Relaxed crystal structures

GdScSb (P4/nmm), relaxed in r2SCAN+rVV10:
{"group": "P4/nmm", "origin": 2, "cell": {"a": 4.329, "c": 8.3}, "sites": [["Gd", "2c", 0.25, 0.25, 0.354], ["Sc", "2a", 0.75, 0.25, 0], ["Sb", "2c", 0.25, 0.25, 0.744]]}

LaScSb (I4/mmm), relaxed in PBE:
{"group": "I4/mmm", "cell": {"a": 4.546, "c": 16.743}, "sites": [["La", "4e", 0, 0, 0.3261], ["Sc", "4c", 0, 0.5, 0], ["Sb", "4e", 0, 0, 0.1235]]}

LaScSbF (I4/mmm), relaxed in r2SCAN+rVV10:
{"group": "I4/mmm", "cell": {"a": 4.33, "c": 19.209}, "sites": [["La", "4e", 0, 0, 0.3252], ["Sc", "4c", 0, 0.5, 0], ["Sb", "4e", 0, 0, 0.1065], ["F", "4d", 0, 0.5, 0.25]]}

YScSbF (I4/mmm), relaxed in r2SCAN+rVV10:
{"group": "I4/mmm", "cell": {"a": 4.166, "c": 18.72}, "sites": [["Y", "4e", 0, 0, 0.324], ["Sc", "4c", 0, 0.5, 0], ["Sb", "4e", 0, 0, 0.1116], ["F", "4d", 0, 0.5, 0.25]]}

BaMgSb (P4/nmm), relaxed in r2SCAN+rVV10:
{"group": "P4/nmm", "origin": 2, "cell": {"a": 4.769, "c": 8.507}, "sites": [["Ba", "2c", 0.25, 0.25, 0.3538], ["Mg", "2a", 0.75, 0.25, 0], ["Sb", "2c", 0.25, 0.25, 0.8007]]}

BaCaSbF (P21/c), no spin, relaxed in r2SCAN+rVV10:
{"group": "P2_1/c", "cell": {"a": 9.59, "b": 6.911, "c": 7.243, "beta": 101.42}, "sites": [["Ba", "4e", 0.1446, 0.0069, 0.2861], ["Ca", "4e", 0.463, 0.7373, 0.1191], ["Sb", "4e", 0.2376, 0.0035, 0.8188], ["F", "4e", 0.4207, 0.5543, 0.8439]]}

AcScSb (I4/mmm), relaxed in r2SCAN+rVV10:
{"group": "I4/mmm", "cell": {"a": 4.583, "c": 17.563}, "sites": [["Ac", "4e", 0, 0, 0.3245], ["Sc", "4c", 0, 0.5, 0], ["Sb", "4e", 0, 0, 0.1159]]}

BaSrSbF (P21/c), no spin, relaxed in r2SCAN+rVV10:
{"group": "P2_1/c", "cell": {"a": 9.757, "b": 7.162, "c": 7.511, "beta": 101.35}, "sites": [["Ba", "4e", 0.1405, 0.0163, 0.2841], ["Sr", "4e", 0.4587, 0.7437, 0.1165], ["Sb", "4e", 0.2292, 0.0023, 0.8145], ["F", "4e", 0.4094, 0.5447, 0.8452]]}

SrCaSb (I4/mmm), relaxed in r2SCAN:
{"group": "I4/mmm", "cell": {"a": 4.892, "c": 17.344}, "sites": [["Sr", "4e", 0, 0, 0.3257], ["Ca", "4c", 0, 0.5, 0], ["Sb", "4e", 0, 0, 0.1307]]}

SrCaSb (P4/nmm), relaxed in r2SCAN+rVV10:
{"group": "P4/nmm", "origin": 2, "cell": {"a": 4.805, "c": 8.779}, "sites": [["Sr", "2c", 0.25, 0.25, 0.3529], ["Ca", "2a", 0.75, 0.25, 0], ["Sb", "2c", 0.25, 0.25, 0.7417]]}

SrCaSb (Pnma), relaxed in r2SCAN+rVV10:
{"group": "Pnma", "cell": {"a": 8.331, "b": 4.822, "c": 10.025}, "sites": [["Sr", "4c", 0.0465, 0.25, 0.6722], ["Ca", "4c", 0.1293, 0.25, 0.0619], ["Sb", "4c", 0.2486, 0.25, 0.3702]]}
